Relaxed surfaces of Ga3O4F (C2/m)

Miller indices refer to the conventional cell with roughly a = 12.3 Å, b = 3.1 Å, c = 18.4 Å, beta = 94.2°. A slab's termination, or an adsorbate's site, needn't be the most stable one. Unless it was free, the lattice is the bulk crystal's, which may come from another functional.

A (001) slab (4 F, 12 Ga and 16 O atoms), relaxed in r2SCAN+rVV10:
32
Lattice="3.0835 0 0 -1.5417 6.1539 0 0 0 31.6845" pbc="T T F"
F 1.542 6.025 7.04
F 0 3.87 8.15
Ga 0 0.716 8.546
O 1.542 1.716 8.828
Ga 1.542 3.582 9.258
O 1.542 5.479 9.876
O 0 3.423 10.623
Ga 0 5.334 11.273
O 1.542 1.095 11.588
Ga 0 2.058 11.896
O 1.542 5.003 12.429
O 0 2.54 13.66
Ga 1.542 5.468 14.199
O 1.542 0.294 14.483
Ga 1.542 2.211 14.806
O 1.542 4.105 15.478
O 0 2.049 16.206
Ga 0 3.943 16.879
O 0 5.86 17.201
Ga 0 0.686 17.485
O 1.542 3.614 18.025
O 0 1.151 19.256
Ga 1.542 4.096 19.788
O 0 5.059 20.096
Ga 1.542 0.82 20.411
O 1.542 2.731 21.061
O 0 0.675 21.808
Ga 0 2.572 22.427
O 0 4.438 22.857
Ga 1.542 5.438 23.138
F 1.542 2.283 23.534
F 0 0.129 24.644

A (001) slab (8 F, 24 Ga and 32 O atoms), relaxed in r2SCAN+rVV10 with the first 34 atoms held:
64
Lattice="3.0835 0 0 -1.5417 6.1539 0 0 0 50.0443" pbc="T T F"
O 1.542 4.113 15.479
O 0 2.041 16.206
Ga 0 3.954 16.884
O 0 5.873 17.242
Ga 0 0.713 17.549
O 1.542 3.574 18.045
O 0 1.18 19.341
Ga 1.542 4.073 19.821
O 0 5.047 20.143
Ga 1.542 0.802 20.519
O 1.542 2.746 21.157
O 0 0.668 21.93
Ga 0 2.597 22.512
O 0 4.496 22.948
Ga 1.542 5.438 23.345
F 1.542 2.315 23.645
F 0 0.479 24.714
F 1.542 4.323 25.33
F 0 2.487 26.399
Ga 1.542 5.518 26.699
O 1.542 0.306 27.097
Ga 1.542 2.205 27.532
O 1.542 4.134 28.114
O 0 2.057 28.888
Ga 0 4 29.525
O 0 5.909 29.901
Ga 0 0.729 30.223
O 1.542 3.622 30.704
O 0 1.228 31.999
Ga 1.542 4.089 32.495
O 0 5.083 32.802
Ga 1.542 0.849 33.161
O 1.542 2.761 33.839
O 0 0.689 34.566
F 1.542 6.046 7.05
F 0 3.891 8.156
Ga 0 0.737 8.555
O 1.542 1.736 8.837
Ga 1.542 3.603 9.263
O 1.542 5.499 9.884
O 0 3.441 10.629
Ga 0 5.352 11.279
O 1.542 1.112 11.599
Ga 0 2.077 11.903
O 1.542 5.016 12.433
O 0 2.546 13.67
Ga 1.542 5.478 14.203
O 1.542 0.295 14.494
Ga 1.542 2.208 14.817
Ga 0 2.594 35.227
O 0 4.507 35.55
Ga 1.542 5.479 35.841
O 1.542 2.256 36.374
O 1.542 5.941 37.611
Ga 1.542 2.726 38.141
O 0 3.69 38.446
Ga 0 5.604 38.765
O 1.542 1.362 39.416
O 1.542 5.457 40.16
Ga 0 1.2 40.782
O 0 3.067 41.207
Ga 1.542 4.065 41.489
F 1.542 0.912 41.888
F 1.542 4.91 42.995
